Relaxed structures from a DFT study of these cases:
- methoxo(methyl)bis(methylcyclopentadienyl)hafnium adsorbed on a full inhibitor layer of butanethiol (bound by BuSH → C4H9* + S* + ½ H2; 2.7 per nm²) on bare W(110)
- the reaction Hf(MeCp)2Me(OMe) → C14H19HfO* + H* (by C-H scission; Hf(MeCp)2Me(OMe) = methoxo(methyl)bis(methylcyclopentadienyl)hafnium) at a full inhibitor layer of butanethiol (bound by BuSH → C4H9* + S* + ½ H2; 2.7 per nm²) on bare W(110)
- the reaction [S]* + Hf(MeCp)2Me(OMe) → Me* + [S]Hf(MeCp)2(OMe)* (Hf(MeCp)2Me(OMe) = methoxo(methyl)bis(methylcyclopentadienyl)hafnium) at a full inhibitor layer of butanethiol (bound by BuSH → C4H9* + S* + ½ H2; 2.7 per nm²) on bare W(110)
- methoxo(methyl)bis(methylcyclopentadienyl)hafnium adsorbed on a full inhibitor layer of butanethiol (bound by BuSH → C4H9* + S* + ½ H2; 2.7 per nm²), less one molecule per cell, on bare W(110)

They can include metastable forms and reference structures, such as a clean host or a free molecule. Learned potentials proposed many of the starting structures, and made any amorphous part.

A slab (C30H56HfOS4W84), relaxed in r2SCAN+rVV10 with the first 42 atoms held:
176
Lattice="12.9382 0 0 -5.9863 11.47 0 0 0 30" pbc="T T F"
W 3.862 0.273 6
W 11.586 0.819 6
W 6.373 1.365 6
W 1.159 1.912 6
W 8.883 2.458 6
W 3.669 3.004 6
W -1.545 3.55 6
W 6.179 4.096 6
W 0.965 4.643 6
W 8.69 5.189 6
W 3.476 5.735 6
W -1.738 6.281 6
W 5.986 6.827 6
W 0.772 7.374 6
W 8.497 7.92 6
W 3.283 8.466 6
W -1.931 9.012 6
W 5.793 9.558 6
W 0.579 10.104 6
W -4.635 10.651 6
W 3.09 11.197 6
W 0 0 8.235
W 7.724 0.546 8.235
W 2.51 1.092 8.235
W 10.235 1.639 8.235
W 5.021 2.185 8.235
W -0.193 2.731 8.235
W 7.531 3.277 8.235
W 2.317 3.823 8.235
W 10.042 4.37 8.235
W 4.828 4.916 8.235
W -0.386 5.462 8.235
W 7.338 6.008 8.235
W 2.124 6.554 8.235
W -3.09 7.101 8.235
W 4.635 7.647 8.235
W -0.579 8.193 8.235
W 7.145 8.739 8.235
W 1.931 9.285 8.235
W -3.283 9.832 8.235
W 4.441 10.378 8.235
W -0.772 10.924 8.235
W -1.538 3.539 10.411
W 0.576 10.113 10.446
W 3.872 0.266 10.469
W 11.589 0.819 10.471
W 6.368 1.363 10.469
W 1.163 1.905 10.477
W 8.884 2.451 10.477
W 3.671 2.986 10.496
W 6.185 4.109 10.494
W 0.978 4.635 10.462
W 8.703 5.194 10.466
W 3.473 5.75 10.496
W -1.742 6.283 10.489
W 5.968 6.834 10.467
W 0.769 7.369 10.481
W 8.482 7.917 10.481
W 3.268 8.472 10.461
W -1.944 9.005 10.49
W 5.784 9.558 10.477
W -4.628 10.66 10.497
W 3.091 11.202 10.475
W 7.788 0.514 12.649
W -0.199 2.744 12.615
W 7.545 3.236 12.632
W 10.05 4.322 12.598
W -0.432 5.448 12.632
W 7.139 8.751 12.639
W 1.916 9.246 12.608
W 4.459 10.407 12.642
W -0.778 10.924 12.62
W 2.585 1.082 12.691
W 10.275 1.63 12.694
W 5.084 2.2 12.726
W 2.343 3.866 12.655
W 4.778 4.874 12.652
W 7.334 6.059 12.695
W 2.09 6.559 12.709
W -3.116 7.106 12.708
W 4.624 7.703 12.725
W -0.593 8.262 12.653
W -3.337 9.793 12.732
W -5.945 11.448 12.678
C 9.492 0.377 14.398
C 4.384 0.88 14.397
S 1.376 2.421 14.398
S 8.507 4.676 14.388
S 5.645 6.257 14.434
S -1.395 6.812 14.412
C 2.704 7.909 14.435
C -5.073 9.945 14.44
H 10.547 2.369 14.522
H 1.563 5.949 14.525
H 2.232 8.923 14.645
H 8.397 0.232 14.657
H 3.318 0.731 14.695
H 5.552 2.78 14.653
H -2.806 9.858 14.7
H -5.659 10.868 14.729
H 3.984 10.885 14.744
H -1.128 11.356 14.674
H 3.733 8.028 14.834
H 7.205 9.12 14.813
C 10.033 1.557 15.186
C 1.947 6.835 15.194
C 4.976 1.981 15.264
C -3.794 9.924 15.281
H 0.992 7.242 15.538
H 9.195 2.139 15.584
H 4.171 2.563 15.723
H -3.776 7.825 15.739
H 11.914 0.744 15.803
H 6.769 0.939 15.754
H -3.695 10.882 15.803
H 3.558 5.613 15.899
H -0.959 3.248 16.176
C 11.071 1.278 16.255
C 5.98 1.477 16.293
H 1.484 4.31 16.333
C 2.68 6.115 16.314
C -3.723 8.774 16.281
H 5.439 8.788 16.288
H 7.037 3.358 16.526
H -1.57 8.839 16.504
H 5.474 0.736 16.924
C 11.549 2.564 16.914
H 8.326 8.821 16.917
H 10.631 0.607 16.996
C 1.778 5.11 17.015
H 3.044 6.859 17.03
H 6.901 6.963 17.041
C 6.571 2.587 17.146
C -2.464 8.837 17.133
H 2.914 9.219 17.092
C 5.14 9.346 17.164
H 10.72 3.083 17.404
H 0.865 5.586 17.383
C 3.808 9.588 17.579
H -0.625 2.36 17.667
H -2.45 9.743 17.747
H 7.332 2.198 17.827
H 5.803 3.071 17.751
H 4.904 5.358 17.767
H -2.397 7.975 17.798
H 2.287 4.656 17.869
C 6.649 6.703 18.057
C 5.995 9.997 18.09
H 7.074 10.027 18.055
C 5.596 5.84 18.441
H 1.406 7.978 18.598
C 3.827 10.365 18.759
H 1.713 10.599 19
C 5.188 10.609 19.073
C 7.297 7.142 19.232
H 8.133 7.824 19.286
Hf 4.938 8.097 19.307
O 3.147 7.406 19.548
C 1.762 7.519 19.532
C 2.638 10.852 19.521
H 8.657 0.468 19.64
H 1.294 6.533 19.619
C 5.598 5.718 19.853
H 5.542 11.176 19.921
H 3.675 4.856 20.227
C 6.646 6.537 20.336
H 1.411 8.138 20.367
H 2.588 10.42 20.523
H 5.037 3.845 20.727
C 4.673 4.875 20.667
H 6.903 6.676 21.375
C 5.141 8.829 21.431
H 4.583 5.255 21.685
H 6.131 9.225 21.682
H 4.415 9.616 21.658
H 4.943 8.001 22.12

A slab (C30H56HfOS4W84), relaxed in r2SCAN+rVV10 with the first 42 atoms held:
176
Lattice="12.9382 0 0 -5.9863 11.47 0 0 0 30" pbc="T T F"
W 3.862 0.273 6
W 11.586 0.819 6
W 6.373 1.365 6
W 1.159 1.912 6
W 8.883 2.458 6
W 3.669 3.004 6
W -1.545 3.55 6
W 6.179 4.096 6
W 0.965 4.643 6
W 8.69 5.189 6
W 3.476 5.735 6
W -1.738 6.281 6
W 5.986 6.827 6
W 0.772 7.374 6
W 8.497 7.92 6
W 3.283 8.466 6
W -1.931 9.012 6
W 5.793 9.558 6
W 0.579 10.104 6
W -4.635 10.651 6
W 3.09 11.197 6
W 0 0 8.235
W 7.724 0.546 8.235
W 2.51 1.092 8.235
W 10.235 1.639 8.235
W 5.021 2.185 8.235
W -0.193 2.731 8.235
W 7.531 3.277 8.235
W 2.317 3.823 8.235
W 10.042 4.37 8.235
W 4.828 4.916 8.235
W -0.386 5.462 8.235
W 7.338 6.008 8.235
W 2.124 6.554 8.235
W -3.09 7.101 8.235
W 4.635 7.647 8.235
W -0.579 8.193 8.235
W 7.145 8.739 8.235
W 1.931 9.285 8.235
W -3.283 9.832 8.235
W 4.441 10.378 8.235
W -0.772 10.924 8.235
W -1.537 3.538 10.411
W 0.576 10.113 10.446
W 3.871 0.266 10.471
W 11.59 0.819 10.47
W 6.368 1.362 10.47
W 1.164 1.906 10.477
W 8.881 2.451 10.476
W 3.671 2.984 10.496
W 6.184 4.108 10.493
W 0.978 4.636 10.461
W 8.703 5.195 10.463
W 3.473 5.751 10.496
W -1.742 6.285 10.491
W 5.968 6.834 10.465
W 0.77 7.369 10.481
W 8.482 7.917 10.481
W 3.268 8.473 10.461
W -1.944 9.005 10.492
W 5.783 9.558 10.475
W -4.628 10.659 10.496
W 3.091 11.203 10.474
W -0.196 2.74 12.617
W 7.546 3.237 12.632
W 10.052 4.322 12.592
W -0.431 5.448 12.633
W 7.135 8.75 12.634
W 1.917 9.246 12.609
W 4.458 10.407 12.64
W -0.778 10.924 12.622
W 7.788 0.515 12.65
W 2.581 1.083 12.696
W 10.275 1.632 12.692
W 5.082 2.199 12.728
W 2.344 3.869 12.653
W 4.779 4.875 12.651
W 7.33 6.06 12.692
W 2.092 6.559 12.709
W -3.118 7.1 12.713
W 4.625 7.703 12.724
W -0.59 8.263 12.653
W -3.337 9.791 12.731
W -5.947 11.448 12.673
C 9.497 0.379 14.397
C 4.381 0.879 14.402
S 1.389 2.444 14.402
S 8.513 4.689 14.382
S 5.643 6.254 14.434
S -1.391 6.816 14.413
C 2.711 7.911 14.439
C -5.083 9.947 14.426
H 10.538 2.381 14.511
H 1.599 5.939 14.544
H 5.532 2.798 14.632
H 2.237 8.924 14.649
H 8.4 0.236 14.657
H 3.315 0.724 14.699
H -2.825 9.823 14.721
H -5.661 10.874 14.719
H 3.99 10.888 14.744
H -1.121 11.362 14.684
H 3.74 8.036 14.833
H 7.178 9.127 14.787
C 10.041 1.561 15.181
C 1.961 6.837 15.204
C 4.96 1.996 15.252
C -3.819 9.896 15.289
H 0.998 7.239 15.534
H 9.206 2.136 15.592
H 4.149 2.579 15.698
H -3.83 7.79 15.708
H 11.945 0.776 15.762
H 6.771 0.997 15.776
H -3.714 10.845 15.826
H 3.575 5.641 15.966
C 11.1 1.289 16.232
H -0.972 3.278 16.158
C 5.971 1.536 16.295
C -3.793 8.728 16.27
H 1.508 4.325 16.39
C 2.684 6.144 16.35
H 5.496 8.738 16.368
H 7.014 3.43 16.464
H -1.65 8.767 16.577
H 5.476 0.809 16.949
C 11.565 2.578 16.897
H 8.23 8.766 16.869
H 10.683 0.605 16.973
C 6.537 2.688 17.11
C 1.771 5.151 17.056
H 6.534 6.674 17.145
H 3.028 6.907 17.057
H 2.953 9.257 17.052
C -2.568 8.765 17.172
C 5.176 9.341 17.206
H 10.736 3.073 17.409
H 0.842 5.629 17.375
H -0.589 2.38 17.631
C 3.835 9.627 17.558
H 5.751 3.198 17.671
H 7.281 2.339 17.828
H -2.534 7.892 17.826
H -2.567 9.662 17.799
H 2.251 4.73 17.943
C 6.01 10.007 18.141
C 6.373 6.567 18.208
H 7.089 10.007 18.151
H 4.567 5.27 18.288
H 1.34 8.095 18.538
C 3.826 10.451 18.707
C 5.348 5.801 18.812
H 1.705 10.6 18.965
H 8.014 7.771 19.118
C 5.179 10.677 19.066
C 7.153 7.131 19.244
H 8.57 0.632 19.255
Hf 4.843 8.187 19.394
C 2.621 11.017 19.383
C 1.641 7.683 19.512
H 1.165 6.702 19.621
O 3.022 7.57 19.612
H 5.513 11.268 19.905
C 5.483 5.885 20.219
H 1.247 8.343 20.294
C 6.6 6.717 20.478
H 2.624 10.819 20.457
H 3.566 5.244 20.926
C 4.613 5.215 21.231
H 4.899 4.168 21.361
H 6.961 6.989 21.457
C 5.028 9.005 21.488
H 6.011 9.423 21.727
H 4.292 9.795 21.67
H 4.694 5.702 22.203
H 4.831 8.211 22.215

A slab (C30H56HfOS4W84), relaxed in r2SCAN+rVV10 with the first 42 atoms held:
176
Lattice="12.9382 0 0 -5.9863 11.47 0 0 0 30" pbc="T T F"
W 3.862 0.273 6
W 11.586 0.819 6
W 6.373 1.365 6
W 1.159 1.912 6
W 8.883 2.458 6
W 3.669 3.004 6
W -1.545 3.55 6
W 6.179 4.096 6
W 0.965 4.643 6
W 8.69 5.189 6
W 3.476 5.735 6
W -1.738 6.281 6
W 5.986 6.827 6
W 0.772 7.374 6
W 8.497 7.92 6
W 3.283 8.466 6
W -1.931 9.012 6
W 5.793 9.558 6
W 0.579 10.104 6
W -4.635 10.651 6
W 3.09 11.197 6
W 0 0 8.235
W 7.724 0.546 8.235
W 2.51 1.092 8.235
W 10.235 1.639 8.235
W 5.021 2.185 8.235
W -0.193 2.731 8.235
W 7.531 3.277 8.235
W 2.317 3.823 8.235
W 10.042 4.37 8.235
W 4.828 4.916 8.235
W -0.386 5.462 8.235
W 7.338 6.008 8.235
W 2.124 6.554 8.235
W -3.09 7.101 8.235
W 4.635 7.647 8.235
W -0.579 8.193 8.235
W 7.145 8.739 8.235
W 1.931 9.285 8.235
W -3.283 9.832 8.235
W 4.441 10.378 8.235
W -0.772 10.924 8.235
W -1.541 3.551 10.401
W 3.88 0.264 10.462
W 11.593 0.82 10.478
W 6.373 1.367 10.466
W 1.159 1.895 10.467
W 8.88 2.454 10.474
W 3.665 2.987 10.489
W 6.185 4.109 10.495
W 0.973 4.621 10.455
W 8.699 5.203 10.461
W 3.467 5.74 10.493
W -1.745 6.285 10.491
W 5.963 6.836 10.462
W 0.769 7.368 10.479
W 8.484 7.919 10.486
W 3.271 8.479 10.476
W -1.945 9.004 10.487
W 5.791 9.57 10.484
W 0.588 10.112 10.451
W -4.626 10.664 10.509
W 3.094 11.2 10.483
W 7.784 0.53 12.631
W -0.227 2.782 12.581
W 7.555 3.268 12.632
W 10.062 4.319 12.576
W 4.742 4.868 12.637
W 2.066 6.489 12.612
W -0.59 8.258 12.637
W 7.142 8.75 12.624
W -0.761 10.921 12.616
W 0.081 0.026 12.746
W 2.64 1.08 12.662
W 10.264 1.63 12.688
W 5.082 2.198 12.728
W 2.302 3.838 12.676
W -0.413 5.456 12.684
W 7.307 6.069 12.697
W -3.114 7.083 12.737
W 4.658 7.724 12.727
W 1.911 9.225 12.674
W -3.323 9.784 12.735
W 4.469 10.42 12.659
C 9.453 0.397 14.383
C 4.408 0.907 14.428
S 1.078 1.916 14.362
S 8.57 4.778 14.376
S 5.591 6.201 14.438
S -1.351 6.869 14.44
C 2.677 7.794 14.373
C -5.053 9.894 14.432
H 8.348 0.324 14.644
H 10.672 2.276 14.56
H 5.629 2.793 14.586
H 3.353 0.761 14.734
H 2.381 6.733 14.656
H 3.737 7.836 14.722
H -2.795 9.852 14.717
H 7.261 10.792 14.723
H 3.882 10.867 14.707
H -1.088 11.393 14.702
H 7.243 9.048 14.794
H 1.686 9.741 14.838
C 10.095 1.507 15.205
C 5.012 2.043 15.233
C 1.89 8.731 15.295
C -3.787 9.938 15.287
H 0.894 8.31 15.449
H 9.319 2.145 15.641
H 4.225 2.685 15.634
H 6.775 1.007 15.839
H -3.715 10.924 15.757
H 11.599 0.14 15.87
H -1.175 4.128 15.881
H -3.769 7.873 15.889
H 2.292 3.789 15.955
C 11.09 1.03 16.257
C 5.991 1.608 16.314
H 11.858 1.788 16.417
H 7.17 3.424 16.387
C -3.71 8.859 16.362
H 2.003 5.449 16.456
H -1.556 8.905 16.545
H 3.533 9.465 16.496
C 2.571 8.96 16.643
C 2.452 4.499 16.775
H 2.951 1.606 16.926
C -1.321 4.329 16.95
H 3.531 4.67 16.861
H 5.458 0.941 17.004
H -4.591 8.961 17.006
C 6.597 2.784 17.063
H -1.259 5.416 17.081
H 2.807 7.975 17.059
H 10.605 4.006 17.226
C -2.437 8.99 17.186
H 1.45 10.73 17.216
H 9.526 0.078 17.426
H 5.819 3.405 17.514
C 10.393 0.723 17.575
C 1.686 9.736 17.606
H 0.481 0.924 17.657
O -0.361 3.649 17.704
H -2.398 9.959 17.694
H 0.736 9.218 17.763
C 2.559 1.652 17.929
H 7.266 2.444 17.857
H -2.373 8.208 17.946
H 10.045 1.644 18.049
H 0.455 6.817 18.193
H 11.064 0.22 18.274
C 1.257 1.28 18.318
Hf 1.352 3.789 18.603
H 2.162 9.859 18.58
H 3.074 6.448 18.691
C 0.874 6.251 19.014
C 3.241 2.13 19.075
H 4.254 2.505 19.101
H -1.858 5.781 19.212
C 2.256 6.052 19.27
C 1.107 1.543 19.705
H 11.923 1.642 20.044
C 0.13 5.549 19.988
C -1.354 5.526 20.143
C 2.352 2.046 20.166
C 2.373 5.214 20.394
C -0.108 1.287 20.538
H -1.71 4.544 20.461
H 12.701 0.217 20.727
C 1.06 4.88 20.823
H 3.295 4.867 20.834
H -1.667 6.251 20.899
H 2.564 2.338 21.184
H -0.032 1.783 21.507
H 0.803 4.261 21.671

A slab (C30H56HfOS4W84), relaxed in r2SCAN+rVV10 with the first 42 atoms held:
176
Lattice="12.9382 0 0 -5.9863 11.47 0 0 0 30" pbc="T T F"
W 3.862 0.273 6
W 11.586 0.819 6
W 6.373 1.365 6
W 1.159 1.912 6
W 8.883 2.458 6
W 3.669 3.004 6
W -1.545 3.55 6
W 6.179 4.096 6
W 0.965 4.643 6
W 8.69 5.189 6
W 3.476 5.735 6
W -1.738 6.281 6
W 5.986 6.827 6
W 0.772 7.374 6
W 8.497 7.92 6
W 3.283 8.466 6
W -1.931 9.012 6
W 5.793 9.558 6
W 0.579 10.104 6
W -4.635 10.651 6
W 3.09 11.197 6
W 0 0 8.235
W 7.724 0.546 8.235
W 2.51 1.092 8.235
W 10.235 1.639 8.235
W 5.021 2.185 8.235
W -0.193 2.731 8.235
W 7.531 3.277 8.235
W 2.317 3.823 8.235
W 10.042 4.37 8.235
W 4.828 4.916 8.235
W -0.386 5.462 8.235
W 7.338 6.008 8.235
W 2.124 6.554 8.235
W -3.09 7.101 8.235
W 4.635 7.647 8.235
W -0.579 8.193 8.235
W 7.145 8.739 8.235
W 1.931 9.285 8.235
W -3.283 9.832 8.235
W 4.441 10.378 8.235
W -0.772 10.924 8.235
W -1.539 3.552 10.416
W 3.261 8.482 10.444
W 0.578 10.111 10.443
W 3.865 0.262 10.458
W 11.598 0.821 10.484
W 6.368 1.369 10.461
W 1.168 1.911 10.485
W 8.887 2.453 10.474
W 3.679 3.004 10.509
W 6.191 4.115 10.495
W 0.972 4.63 10.453
W 8.699 5.186 10.462
W 3.47 5.722 10.504
W -1.743 6.278 10.48
W 5.961 6.823 10.463
W 0.769 7.367 10.486
W 8.48 7.917 10.477
W -1.946 9.008 10.481
W 5.798 9.572 10.467
W -4.628 10.664 10.516
W 3.092 11.199 10.467
W 7.772 0.505 12.616
W -0.2 2.786 12.611
W 10.045 4.317 12.619
W 2.052 6.596 12.645
W 4.653 7.715 12.605
W -0.604 8.264 12.641
W 7.153 8.725 12.619
W 4.447 10.376 12.632
W -0.784 10.908 12.617
W 0.058 0.009 12.75
W 2.62 1.105 12.69
W 10.261 1.622 12.678
W 5.079 2.17 12.659
W 7.53 3.238 12.653
W 2.344 3.884 12.726
W 4.771 4.9 12.749
W -0.412 5.442 12.666
W 7.39 6.015 12.69
W -3.091 7.097 12.691
W 1.927 9.204 12.673
W -3.333 9.786 12.732
C 9.417 0.327 14.324
C 4.487 0.891 14.437
S 0.953 1.717 14.407
S 8.476 4.611 14.434
S 5.739 6.549 14.402
S -1.399 6.83 14.425
C -5.082 9.846 14.458
H 8.305 0.227 14.584
C 2.23 7.95 14.636
H 3.847 10.784 14.635
H -1.1 11.295 14.595
H 3.425 0.738 14.741
H 10.62 2.186 14.656
C 3.346 4.428 14.671
H 7.249 10.745 14.748
H 1.829 6.91 14.787
H 7.214 9.017 14.832
H -2.823 9.753 14.751
H 4.433 4.324 14.883
H 3.278 7.914 14.956
H 5.901 2.445 15.112
H 2.934 3.524 15.138
C 10.014 1.4 15.228
H 3.021 5.306 15.227
C -3.81 9.871 15.311
C 5.165 1.739 15.539
H 0.411 8.728 15.546
H 1.747 9.85 15.576
H 9.208 2 15.661
C 1.493 8.788 15.694
H 11.687 0.212 15.791
H 0.74 4.45 15.755
H -3.712 10.853 15.787
H -3.888 7.801 15.872
H 4.408 2.359 16.024
H 6.653 0.295 16.086
C 10.945 0.843 16.29
C -3.801 8.773 16.371
C 5.891 0.904 16.587
H -1.656 8.714 16.628
H 11.502 1.672 16.746
C 0.748 4.726 16.803
H 3.699 10.664 16.923
H 5.189 0.194 17.042
H 8.239 8.895 16.988
H 2.716 1.585 17.133
H -1.355 5.393 17.122
C 1.863 8.345 17.11
H 7.235 2.487 17.199
H 1.577 7.297 17.231
H 2.954 8.38 17.222
C -2.555 8.823 17.24
C 10.207 0.05 17.358
H 0.469 0.156 17.387
H 2.858 4.392 17.44
C -0.359 5.26 17.523
C 6.532 1.781 17.652
C 1.86 4.72 17.685
H 9.648 3.073 17.751
H -2.491 9.773 17.779
H 9.466 0.67 17.868
C 2.15 1.462 18.045
H -2.552 8.017 17.977
H 0.113 9.147 18.111
H 1.496 10.241 18.104
H 4.91 11.136 18.113
C 0.951 0.715 18.175
H 5.776 2.369 18.181
C 1.202 9.191 18.19
H 7.073 1.19 18.394
Hf 0.277 3.076 18.535
C 10.015 3.325 18.753
C 0.05 5.559 18.84
O 11.329 2.881 18.914
H 9.936 4.412 18.867
C 1.421 5.192 18.951
H 1.481 8.848 19.19
C 2.442 2.04 19.298
C 0.513 0.832 19.516
H 3.279 2.686 19.519
H 9.358 2.848 19.488
H 2.036 5.33 19.83
H -1.836 5.997 19.775
H 12.547 0.411 19.928
C -0.772 6.182 19.92
H -0.626 7.266 19.923
C 1.415 1.685 20.218
H -0.49 5.807 20.906
C 1.381 2 21.68
H 1.881 2.945 21.896
H 0.357 2.064 22.051
H 1.89 1.219 22.253

A slab (C30H56HfOS4W84), relaxed in r2SCAN+rVV10 with the first 42 atoms held:
176
Lattice="12.9382 0 0 -5.9863 11.47 0 0 0 30" pbc="T T F"
W 3.862 0.273 6
W 11.586 0.819 6
W 6.373 1.365 6
W 1.159 1.912 6
W 8.883 2.458 6
W 3.669 3.004 6
W -1.545 3.55 6
W 6.179 4.096 6
W 0.965 4.643 6
W 8.69 5.189 6
W 3.476 5.735 6
W -1.738 6.281 6
W 5.986 6.827 6
W 0.772 7.374 6
W 8.497 7.92 6
W 3.283 8.466 6
W -1.931 9.012 6
W 5.793 9.558 6
W 0.579 10.104 6
W -4.635 10.651 6
W 3.09 11.197 6
W 0 0 8.235
W 7.724 0.546 8.235
W 2.51 1.092 8.235
W 10.235 1.639 8.235
W 5.021 2.185 8.235
W -0.193 2.731 8.235
W 7.531 3.277 8.235
W 2.317 3.823 8.235
W 10.042 4.37 8.235
W 4.828 4.916 8.235
W -0.386 5.462 8.235
W 7.338 6.008 8.235
W 2.124 6.554 8.235
W -3.09 7.101 8.235
W 4.635 7.647 8.235
W -0.579 8.193 8.235
W 7.145 8.739 8.235
W 1.931 9.285 8.235
W -3.283 9.832 8.235
W 4.441 10.378 8.235
W -0.772 10.924 8.235
W -1.523 3.544 10.401
W 8.701 5.184 10.443
W 3.26 8.475 10.434
W 0.571 10.116 10.429
W 3.874 0.26 10.452
W 11.6 0.817 10.478
W 6.372 1.376 10.475
W 1.182 1.909 10.488
W 8.894 2.456 10.46
W 3.685 3.03 10.511
W 6.186 4.112 10.506
W 0.984 4.635 10.473
W 3.471 5.738 10.529
W -1.745 6.283 10.48
W 5.956 6.818 10.466
W 0.766 7.366 10.478
W 8.472 7.923 10.492
W -1.953 9.006 10.487
W 5.792 9.555 10.494
W -4.639 10.65 10.509
W 3.095 11.203 10.464
W 7.804 0.509 12.611
W 2.588 1.104 12.603
W -0.24 2.798 12.598
W 10.067 4.311 12.574
W 7.367 6.018 12.642
W -0.594 8.265 12.635
W 1.911 9.249 12.587
W 4.465 10.425 12.638
W -0.765 10.926 12.62
W 0.042 0.003 12.75
W 10.262 1.639 12.685
W 5.085 2.128 12.698
W 7.57 3.263 12.672
W 2.348 3.867 12.749
W -0.41 5.454 12.658
W 2.096 6.596 12.682
W -3.106 7.086 12.7
W 4.554 7.703 12.688
W 7.105 8.687 12.667
W -3.352 9.805 12.756
W 4.762 4.885 12.867
H 5.973 3.482 13.751
S 1.034 1.756 14.329
C 9.445 0.356 14.376
S 8.592 4.745 14.379
S -1.398 6.846 14.397
S 5.96 6.816 14.412
C 2.677 7.96 14.436
C -4.999 9.918 14.448
H 2.284 9.037 14.547
H 8.359 0.203 14.644
C 4.97 0.839 14.613
H 10.613 2.248 14.642
H -2.713 9.947 14.623
H -0.871 11.163 14.594
H -5.614 10.821 14.728
H 3.935 10.841 14.683
H 2.649 4.056 14.813
H 3.711 8.109 14.81
C 3.802 4.131 14.865
H 7.329 9.09 14.863
H 3.954 0.877 15.033
H 1.231 6.39 15.005
H 4.089 3.096 15.056
C 10.015 1.472 15.243
H 6.856 1.729 15.208
C -3.695 9.976 15.238
C 1.897 7.138 15.48
H 9.195 2.079 15.641
C 5.97 1.302 15.691
H 0.381 8.631 15.68
H -3.608 10.957 15.718
H -3.864 7.911 15.804
H 11.772 0.444 15.909
O 4.083 4.856 16.026
H 2.608 6.562 16.069
H 0.856 10.856 16.076
H 5.512 2.127 16.246
H 6.858 3.991 16.173
C 1.035 8.058 16.347
C -3.558 8.856 16.267
C 10.961 1.032 16.351
H -0.869 2.889 16.443
H -2.504 8.731 16.531
C 6.426 0.213 16.662
H 1.736 2.356 16.794
H 1.698 8.786 16.831
H 10.414 0.361 17.025
H 3.406 1.841 16.984
H -0.375 6.523 16.958
H 7.216 6.495 17.005
H -1.49 10.745 16.998
C 11.523 2.223 17.116
C 6.812 4.325 17.197
H 7.253 0.604 17.268
H 7.494 9.228 17.289
C 0.196 7.344 17.396
H 5.061 7.759 17.396
C 2.506 2.133 17.53
H 1.386 4.832 17.55
C -4.377 9.14 17.516
H 10.72 2.804 17.578
C 6.99 5.65 17.637
C -0.655 11.151 17.575
H 3.34 7.607 17.769
H -0.731 1.905 17.904
Hf 4.538 5.031 17.931
H -0.519 8.03 17.853
H -4.058 10.072 17.99
H 2.181 1.259 18.103
C 4.339 7.277 18.067
H 4.929 0.47 18.217
H 0.814 6.937 18.193
H -4.257 8.336 18.243
H -0.281 10.354 18.22
H 6.279 2.473 18.324
C 6.471 3.535 18.321
C 2.08 4.558 18.331
C 2.728 3.303 18.428
C 6.798 5.69 19.047
H 4.508 7.674 19.072
C 2.519 5.372 19.4
C 6.488 4.381 19.459
H 6.725 7.799 19.456
C 3.575 3.354 19.559
H 2.22 6.387 19.604
H 4.202 2.546 19.908
C 6.983 6.864 19.951
C 3.446 4.629 20.161
H 8.026 6.934 20.274
H 6.286 4.079 20.476
H 6.369 6.773 20.849
H 3.964 4.976 21.042
